Relaxed structures: Sr3Sc2O5Te

In Sr3Sc2O5Te, every Sc atom was replaced by In or Lu. Each began in the structure of Sr3Sc2O5Te, and the atoms and the lattice relaxed within its symmetry.

Sr3Sc2O5Te (P4/mmm), relaxed in HSE06 (VASP):
{"group": "P4/mmm", "cell": {"a": 4.13, "c": 11.197}, "sites": [["O", "1c", 0.5, 0.5, 0], ["O", "4i", 0, 0.5, 0.1977], ["Sc", "2h", 0.5, 0.5, 0.1758], ["Sr", "1a", 0, 0, 0], ["Sr", "2g", 0, 0, 0.331], ["Te", "1d", 0.5, 0.5, 0.5]]}

Sr3Sc2O5Te (P4/mmm), relaxed in PBEsol (GPAW):
{"group": "P4/mmm", "cell": {"a": 4.108, "c": 11.061}, "sites": [["O", "1c", 0.5, 0.5, 0], ["O", "4i", 0, 0.5, 0.1987], ["Sc", "2h", 0.5, 0.5, 0.1772], ["Sr", "1a", 0, 0, 0], ["Sr", "2g", 0, 0, 0.3319], ["Te", "1d", 0.5, 0.5, 0.5]]}

Sr3Sc2O5Te (P4/mmm), relaxed in r2SCAN (VASP):
{"group": "P4/mmm", "cell": {"a": 4.141, "c": 11.18}, "sites": [["O", "1c", 0.5, 0.5, 0], ["O", "4i", 0, 0.5, 0.1978], ["Sc", "2h", 0.5, 0.5, 0.1763], ["Sr", "1a", 0, 0, 0], ["Sr", "2g", 0, 0, 0.3311], ["Te", "1d", 0.5, 0.5, 0.5]]}

Sr3Sc2O5Te (P4/mmm), relaxed in AM05 (VASP):
{"group": "P4/mmm", "cell": {"a": 4.118, "c": 11.125}, "sites": [["O", "1c", 0.5, 0.5, 0], ["O", "4i", 0, 0.5, 0.1985], ["Sc", "2h", 0.5, 0.5, 0.1767], ["Sr", "1a", 0, 0, 0], ["Sr", "2g", 0, 0, 0.3317], ["Te", "1d", 0.5, 0.5, 0.5]]}

Sr3In2O5Te (P4/mmm), unstable to distortion according to a learned potential, relaxed in PBEsol (GPAW):
{"group": "P4/mmm", "cell": {"a": 4.176, "c": 11.279}, "sites": [["In", "2h", 0.5, 0.5, 0.1831], ["O", "1c", 0.5, 0.5, 0], ["O", "4i", 0, 0.5, 0.2045], ["Sr", "1a", 0, 0, 0], ["Sr", "2g", 0, 0, 0.3336], ["Te", "1d", 0.5, 0.5, 0.5]]}

Sr3In2O5Te (P4/mmm), unstable to distortion according to a learned potential, relaxed in r2SCAN (VASP):
{"group": "P4/mmm", "cell": {"a": 4.201, "c": 11.355}, "sites": [["In", "2h", 0.5, 0.5, 0.1823], ["O", "1c", 0.5, 0.5, 0], ["O", "4i", 0, 0.5, 0.2039], ["Sr", "1a", 0, 0, 0], ["Sr", "2g", 0, 0, 0.3334], ["Te", "1d", 0.5, 0.5, 0.5]]}

Sr3In2O5Te (P4/mmm), unstable to distortion according to a learned potential, relaxed in AM05 (VASP):
{"group": "P4/mmm", "cell": {"a": 4.19, "c": 11.336}, "sites": [["In", "2h", 0.5, 0.5, 0.1829], ["O", "1c", 0.5, 0.5, 0], ["O", "4i", 0, 0.5, 0.2048], ["Sr", "1a", 0, 0, 0], ["Sr", "2g", 0, 0, 0.3336], ["Te", "1d", 0.5, 0.5, 0.5]]}

Sr3Lu2O5Te (P4/mmm), unstable to distortion according to a learned potential, relaxed in PBEsol (GPAW):
{"group": "P4/mmm", "cell": {"a": 4.269, "c": 11.168}, "sites": [["Lu", "2h", 0.5, 0.5, 0.1854], ["O", "1c", 0.5, 0.5, 0], ["O", "4i", 0, 0.5, 0.208], ["Sr", "1a", 0, 0, 0], ["Sr", "2g", 0, 0, 0.3342], ["Te", "1d", 0.5, 0.5, 0.5]]}

Sr3Lu2O5Te (P4/mmm), unstable to distortion according to a learned potential, relaxed in r2SCAN (VASP):
{"group": "P4/mmm", "cell": {"a": 4.301, "c": 11.28}, "sites": [["Lu", "2h", 0.5, 0.5, 0.1846], ["O", "1c", 0.5, 0.5, 0], ["O", "4i", 0, 0.5, 0.2064], ["Sr", "1a", 0, 0, 0], ["Sr", "2g", 0, 0, 0.3331], ["Te", "1d", 0.5, 0.5, 0.5]]}

Sr3Lu2O5Te (P4/mmm), unstable to distortion according to a learned potential, relaxed in AM05 (VASP):
{"group": "P4/mmm", "cell": {"a": 4.278, "c": 11.222}, "sites": [["Lu", "2h", 0.5, 0.5, 0.1848], ["O", "1c", 0.5, 0.5, 0], ["O", "4i", 0, 0.5, 0.2075], ["Sr", "1a", 0, 0, 0], ["Sr", "2g", 0, 0, 0.3339], ["Te", "1d", 0.5, 0.5, 0.5]]}

Sr3Lu2O5Te (P4/mmm), held on the lattice of Sr3Sc2O5Te, relaxed in HSE06 (VASP):
{"group": "P4/mmm", "cell": {"a": 4.13, "c": 11.182}, "sites": [["Lu", "2h", 0.5, 0.5, 0.1855], ["O", "1c", 0.5, 0.5, 0], ["O", "4i", 0, 0.5, 0.2132], ["Sr", "1a", 0, 0, 0], ["Sr", "2g", 0, 0, 0.341], ["Te", "1d", 0.5, 0.5, 0.5]]}

Sr3Lu2O5Te (P4/mmm), held on the lattice of Sr3Sc2O5Te, relaxed in PBEsol (GPAW):
{"group": "P4/mmm", "cell": {"a": 4.108, "c": 11.061}, "sites": [["Lu", "2h", 0.5, 0.5, 0.186], ["O", "1c", 0.5, 0.5, 0], ["O", "4i", 0, 0.5, 0.2147], ["Sr", "1a", 0, 0, 0], ["Sr", "2g", 0, 0, 0.3423], ["Te", "1d", 0.5, 0.5, 0.5]]}

Sr3Lu2O5Te (P4/mmm), held on the lattice of Sr3Sc2O5Te, relaxed in r2SCAN (VASP):
{"group": "P4/mmm", "cell": {"a": 4.142, "c": 11.173}, "sites": [["Lu", "2h", 0.5, 0.5, 0.1855], ["O", "1c", 0.5, 0.5, 0], ["O", "4i", 0, 0.5, 0.2124], ["Sr", "1a", 0, 0, 0], ["Sr", "2g", 0, 0, 0.3406], ["Te", "1d", 0.5, 0.5, 0.5]]}

Sr3Lu2O5Te (P4/mmm), held on the lattice of Sr3Sc2O5Te, relaxed in AM05 (VASP):
{"group": "P4/mmm", "cell": {"a": 4.117, "c": 11.132}, "sites": [["Lu", "2h", 0.5, 0.5, 0.1854], ["O", "1c", 0.5, 0.5, 0], ["O", "4i", 0, 0.5, 0.2141], ["Sr", "1a", 0, 0, 0], ["Sr", "2g", 0, 0, 0.3417], ["Te", "1d", 0.5, 0.5, 0.5]]}
